Relaxed structures: P63/mmc Zr(0001) on Pnma PtGe(101)

14 cells of Zr(0001) on 4 of PtGe(101), with [5-4-10] along [10-1]; the film is strained by +0.1% and −2.1% in the plane and +0.7% along its normal. The learned potential PET-MAD placed the film on the substrate, for up to three pairs of terminations. DFT then relaxed up to 6 Å on each side of the interface, with the rest of the substrate held and the rest of the film rigid, and the same atoms of each slab alone.

The interface (Ge48Pt48Zr70), relaxed in r2SCAN+rVV10:
166
Lattice="0 8.3815 0 -14.8513 0 0 0 0 38.4" pbc="T T F"
Ge -13.925 6.091 7.548
Ge -10.212 6.091 7.548
Ge -6.499 6.091 7.548
Ge -2.786 6.091 7.548
Pt -13.925 0.187 7.806
Pt -10.212 0.187 7.806
Pt -6.499 0.187 7.806
Pt -2.786 0.187 7.806
Pt -12.073 4.451 7.811
Pt -8.36 4.451 7.811
Pt -4.647 4.451 7.811
Pt -0.934 4.451 7.811
Ge -13.925 2.659 8.259
Ge -10.212 2.659 8.259
Ge -6.5 2.659 8.259
Ge -2.787 2.659 8.259
Ge -12.066 0.407 9.312
Ge -8.353 0.407 9.312
Ge -4.64 0.407 9.312
Ge -0.928 0.407 9.312
Ge -12.062 5.336 10.053
Ge -8.349 5.336 10.053
Ge -4.636 5.336 10.053
Ge -0.923 5.336 10.053
Pt -12.075 2.807 10.2
Pt -8.362 2.807 10.2
Pt -4.649 2.807 10.2
Pt -0.936 2.807 10.2
Pt -13.918 6.993 10.242
Pt -10.205 6.993 10.242
Pt -6.492 6.993 10.242
Pt -2.779 6.993 10.242
Pt -12.065 0.38 11.824
Pt -8.352 0.38 11.824
Pt -4.639 0.38 11.824
Pt -0.926 0.38 11.824
Pt -13.928 4.567 11.822
Pt -10.215 4.567 11.822
Pt -6.502 4.567 11.822
Pt -2.789 4.567 11.822
Ge -13.923 2.086 11.911
Ge -10.21 2.086 11.911
Ge -6.497 2.086 11.911
Ge -2.784 2.086 11.911
Ge -13.923 7.055 12.681
Ge -10.21 7.055 12.681
Ge -6.497 7.055 12.681
Ge -2.785 7.055 12.681
Ge -12.067 4.807 13.501
Ge -8.354 4.807 13.501
Ge -4.641 4.807 13.501
Ge -0.928 4.807 13.501
Ge -12.082 1.389 14.29
Ge -8.354 1.391 14.262
Ge -4.628 1.404 14.279
Ge -0.913 1.409 14.277
Pt -6.494 3.115 14.327
Pt -2.78 3.134 14.342
Pt -4.64 7.321 14.339
Pt -0.925 7.314 14.341
Pt -13.933 3.117 14.416
Pt -10.225 3.099 14.371
Pt -12.074 7.292 14.372
Pt -8.352 7.298 14.355
Pt -4.64 4.926 15.925
Pt -0.948 4.939 15.943
Pt -10.177 0.606 15.976
Pt -13.949 0.676 16.023
Pt -6.481 0.708 15.967
Pt -2.751 0.77 15.966
Pt -12.108 4.792 16.022
Pt -8.374 4.837 15.953
Ge -10.255 6.504 16.122
Ge -13.909 6.577 16.148
Ge -6.526 6.601 16.096
Ge -2.79 6.668 16.102
Ge -6.492 3.157 16.779
Ge -2.862 3.185 16.824
Ge -14.029 3.146 16.942
Ge -10.184 3.079 16.85
Ge -11.989 0.742 17.813
Ge -8.382 0.851 17.946
Ge -4.742 1.062 18.001
Ge -0.909 1.083 17.985
Ge -4.614 6.007 18.341
Ge -8.237 5.816 18.36
Ge -1.025 6.101 18.353
Pt -12.042 3.13 18.502
Pt -8.295 3.334 18.473
Pt -4.728 3.562 18.466
Pt -1.138 3.661 18.513
Ge -12.105 5.681 18.51
Pt -10.174 7.457 18.505
Pt -13.881 7.605 18.542
Pt -6.492 7.638 18.471
Pt -2.886 7.808 18.459
Zr -10.086 1.578 20.349
Zr -6.794 1.898 20.346
Zr -3.544 2.286 20.538
Zr -6.152 5.001 20.535
Zr -2.806 5.342 20.513
Zr -13.169 1.035 20.562
Zr -9.313 4.608 20.727
Zr -8.172 7.553 20.691
Zr -4.73 7.885 20.695
Zr -1.332 8.311 20.672
Zr -14.391 5.979 20.792
Zr -0.518 2.978 20.93
Zr -11.414 7.046 20.864
Zr -12.262 3.945 21.003
Zr -8.585 2.566 22.999
Zr -5.465 3.09 23.014
Zr -6.536 0.208 23.137
Zr -3.272 0.718 23.169
Zr -11.744 1.886 23.187
Zr -2.409 3.716 23.22
Zr -7.594 5.585 23.2
Zr -4.46 6.042 23.155
Zr -1.387 6.576 23.197
Zr -9.732 8.044 23.245
Zr -0.161 1.22 23.303
Zr -13.066 7.311 23.257
Zr -13.997 4.287 23.409
Zr -10.738 5.033 23.359
Zr -1.651 0.201 25.834
Zr -13.32 0.799 25.834
Zr -10.138 1.398 25.834
Zr -6.955 1.997 25.834
Zr -3.773 2.595 25.834
Zr -0.591 3.194 25.834
Zr -12.259 3.793 25.834
Zr -9.077 4.391 25.834
Zr -5.895 4.99 25.834
Zr -2.712 5.589 25.834
Zr -14.381 6.188 25.834
Zr -11.199 6.786 25.834
Zr -8.016 7.385 25.834
Zr -4.834 7.983 25.834
Zr -6.578 0.167 28.45
Zr -3.396 0.766 28.45
Zr -0.213 1.364 28.45
Zr -11.882 1.963 28.45
Zr -8.7 2.562 28.45
Zr -5.517 3.16 28.45
Zr -2.335 3.759 28.45
Zr -14.004 4.358 28.45
Zr -10.821 4.956 28.45
Zr -7.639 5.555 28.45
Zr -4.457 6.154 28.45
Zr -1.274 6.752 28.45
Zr -12.943 7.351 28.45
Zr -9.761 7.95 28.45
Zr -1.66 0.198 30.891
Zr -13.328 0.796 30.891
Zr -10.146 1.395 30.891
Zr -6.964 1.994 30.891
Zr -3.781 2.592 30.891
Zr -0.599 3.191 30.891
Zr -12.268 3.79 30.891
Zr -9.085 4.388 30.891
Zr -5.903 4.987 30.891
Zr -2.72 5.586 30.891
Zr -14.389 6.184 30.891
Zr -11.207 6.783 30.891
Zr -8.024 7.382 30.891
Zr -4.842 7.981 30.891

The strained slab of P63/mmc Zr(0001) alone (Zr70), relaxed in r2SCAN+rVV10:
70
Lattice="0 8.3815 0 -14.8513 0 0 0 0 24" pbc="T T F"
Zr -1.646 0.135 6.934
Zr -13.316 0.728 6.932
Zr -10.129 1.332 6.934
Zr -6.954 1.927 6.931
Zr -3.763 2.523 6.933
Zr -0.583 3.126 6.931
Zr -12.255 3.724 6.934
Zr -9.069 4.321 6.932
Zr -5.888 4.925 6.933
Zr -2.712 5.517 6.932
Zr -14.371 6.117 6.933
Zr -11.194 6.72 6.932
Zr -8.009 7.314 6.934
Zr -4.825 7.913 6.932
Zr -6.596 0.126 9.359
Zr -3.414 0.724 9.359
Zr -0.231 1.325 9.359
Zr -11.9 1.922 9.36
Zr -8.716 2.52 9.359
Zr -5.535 3.119 9.359
Zr -2.351 3.718 9.359
Zr -14.021 4.316 9.359
Zr -10.839 4.915 9.36
Zr -7.656 5.513 9.36
Zr -4.474 6.113 9.359
Zr -1.292 6.712 9.36
Zr -12.959 7.309 9.359
Zr -9.778 7.908 9.36
Zr -1.677 0.156 12.002
Zr -13.346 0.755 12.002
Zr -10.163 1.354 12.002
Zr -6.981 1.952 12.002
Zr -3.798 2.551 12.002
Zr -0.616 3.15 12.002
Zr -12.285 3.748 12.002
Zr -9.102 4.347 12.002
Zr -5.92 4.946 12.002
Zr -2.738 5.545 12.002
Zr -14.406 6.143 12.002
Zr -11.224 6.742 12.002
Zr -8.042 7.34 12.002
Zr -4.859 7.939 12.002
Zr -6.604 0.123 14.618
Zr -3.421 0.721 14.618
Zr -0.239 1.32 14.618
Zr -11.908 1.919 14.618
Zr -8.725 2.517 14.618
Zr -5.543 3.116 14.618
Zr -2.36 3.715 14.618
Zr -14.029 4.313 14.618
Zr -10.847 4.912 14.618
Zr -7.664 5.511 14.618
Zr -4.482 6.109 14.618
Zr -1.3 6.708 14.618
Zr -12.969 7.307 14.618
Zr -9.786 7.905 14.618
Zr -1.685 0.153 17.059
Zr -13.354 0.752 17.059
Zr -10.172 1.351 17.059
Zr -6.989 1.949 17.059
Zr -3.807 2.548 17.059
Zr -0.624 3.147 17.059
Zr -12.293 3.745 17.059
Zr -9.111 4.344 17.059
Zr -5.928 4.943 17.059
Zr -2.746 5.541 17.059
Zr -14.415 6.14 17.059
Zr -11.232 6.739 17.059
Zr -8.05 7.337 17.059
Zr -4.868 7.936 17.059

The interface (Ge48Pt48Zr70), relaxed in r2SCAN+rVV10:
166
Lattice="0 8.3815 0 -14.8513 0 0 0 0 38.4" pbc="T T F"
Ge -12.066 0.291 7.346
Ge -8.353 0.291 7.346
Ge -4.64 0.291 7.346
Ge -0.927 0.291 7.346
Ge -12.067 5.196 7.907
Ge -8.354 5.196 7.907
Ge -4.641 5.196 7.907
Ge -0.928 5.196 7.907
Pt -13.928 6.974 8.12
Pt -10.215 6.974 8.12
Pt -6.502 6.974 8.12
Pt -2.789 6.974 8.12
Pt -12.066 2.718 8.301
Pt -8.353 2.718 8.301
Pt -4.64 2.718 8.301
Pt -0.928 2.718 8.301
Ge -13.923 2.047 9.797
Ge -10.21 2.047 9.797
Ge -6.497 2.047 9.797
Ge -2.784 2.047 9.797
Pt -13.927 4.578 9.779
Pt -10.214 4.578 9.779
Pt -6.501 4.578 9.779
Pt -2.788 4.578 9.779
Pt -12.069 0.26 9.851
Pt -8.356 0.26 9.851
Pt -4.643 0.26 9.851
Pt -0.931 0.26 9.851
Ge -13.922 7.001 10.596
Ge -10.21 7.001 10.596
Ge -6.497 7.001 10.596
Ge -2.784 7.001 10.596
Ge -12.067 4.773 11.447
Ge -8.355 4.773 11.447
Ge -4.642 4.773 11.447
Ge -0.929 4.773 11.447
Ge -12.065 1.355 12.188
Ge -8.352 1.355 12.188
Ge -4.64 1.355 12.188
Ge -0.927 1.355 12.188
Pt -13.923 3.06 12.287
Pt -10.21 3.06 12.287
Pt -6.497 3.06 12.287
Pt -2.785 3.06 12.287
Pt -12.067 7.241 12.356
Pt -8.354 7.241 12.356
Pt -4.641 7.241 12.356
Pt -0.928 7.241 12.356
Pt -6.506 0.771 13.934
Pt -2.786 0.751 13.938
Pt -12.07 4.845 13.914
Pt -8.351 4.829 13.871
Pt -0.923 4.821 13.875
Pt -4.624 4.886 13.887
Pt -13.893 0.705 13.998
Pt -10.246 0.732 13.952
Ge -13.969 6.54 14.118
Ge -10.185 6.54 14.053
Ge -6.512 6.556 14.056
Ge -2.741 6.562 14.119
Ge -13.984 3.187 14.79
Ge -10.207 3.178 14.769
Ge -6.474 3.23 14.768
Ge -2.76 3.215 14.758
Ge -4.611 1.023 15.836
Ge -8.351 1.051 15.82
Ge -12.095 0.912 15.875
Ge -0.914 1.05 15.866
Pt -6.487 7.694 16.227
Pt -10.122 7.666 16.267
Pt -2.718 7.722 16.3
Pt -12.086 3.482 16.406
Pt -4.598 3.545 16.36
Pt -8.333 3.566 16.391
Ge -12.057 6.02 16.416
Pt -14.07 7.62 16.389
Pt -1.006 3.534 16.464
Ge -4.609 6.021 16.657
Ge -8.258 5.994 16.934
Ge -1.012 5.941 17.191
Ge -13.779 3.306 18.287
Ge -10.259 3.433 18.289
Ge -6.572 3.874 18.316
Pt -10.341 5.916 18.449
Ge -6.363 0.408 18.483
Ge -2.94 0.559 18.502
Ge -2.756 3.948 18.455
Pt -13.534 5.731 18.524
Ge -9.957 0.069 18.586
Pt -11.943 1.564 18.558
Pt -8.283 1.91 18.604
Pt -0.87 1.875 18.728
Pt -4.73 2.223 18.727
Pt -6.346 6.337 18.67
Ge -13.941 8.328 18.739
Pt -3.2 6.501 18.773
Zr -8.662 4.606 20.442
Zr -11.96 4.177 20.539
Zr -7.954 7.666 20.648
Zr -4.685 8.054 20.715
Zr -10.005 1.798 20.824
Zr -0.28 3.575 20.831
Zr -5.438 4.989 20.799
Zr -11.147 7.219 20.775
Zr -1.439 0.227 20.902
Zr -6.631 2.195 20.854
Zr -3.261 2.607 20.942
Zr -13.266 1.292 20.966
Zr -14.139 6.519 20.989
Zr -2.459 5.632 21.096
Zr -10.464 5.228 23.106
Zr -7.388 5.781 23.16
Zr -6.374 0.343 23.32
Zr -8.444 2.894 23.265
Zr -13.633 4.574 23.312
Zr -9.508 8.246 23.326
Zr -3.237 0.847 23.399
Zr -0.088 1.588 23.4
Zr -11.636 2.305 23.367
Zr -5.212 3.37 23.372
Zr -4.292 6.39 23.415
Zr -12.653 7.654 23.433
Zr -2.05 3.916 23.497
Zr -0.988 6.933 23.508
Zr -1.419 0.44 25.983
Zr -13.087 1.039 25.983
Zr -9.905 1.637 25.983
Zr -6.723 2.236 25.983
Zr -3.54 2.835 25.983
Zr -0.358 3.433 25.983
Zr -12.027 4.032 25.983
Zr -8.844 4.631 25.983
Zr -5.662 5.229 25.983
Zr -2.479 5.828 25.983
Zr -14.148 6.427 25.983
Zr -10.966 7.025 25.983
Zr -7.783 7.624 25.983
Zr -4.601 8.223 25.983
Zr -6.345 0.406 28.599
Zr -3.163 1.005 28.599
Zr -14.832 1.603 28.599
Zr -11.649 2.202 28.599
Zr -8.467 2.801 28.599
Zr -5.285 3.399 28.599
Zr -2.102 3.998 28.599
Zr -13.771 4.597 28.599
Zr -10.588 5.195 28.599
Zr -7.406 5.794 28.599
Zr -4.224 6.393 28.599
Zr -1.041 6.991 28.599
Zr -12.71 7.59 28.599
Zr -9.528 8.189 28.599
Zr -1.427 0.437 31.041
Zr -13.096 1.036 31.041
Zr -9.913 1.634 31.041
Zr -6.731 2.233 31.041
Zr -3.548 2.832 31.041
Zr -0.366 3.43 31.041
Zr -12.035 4.029 31.041
Zr -8.852 4.628 31.041
Zr -5.67 5.226 31.041
Zr -2.488 5.825 31.041
Zr -14.156 6.424 31.041
Zr -10.974 7.022 31.041
Zr -7.792 7.621 31.041
Zr -4.609 8.22 31.041
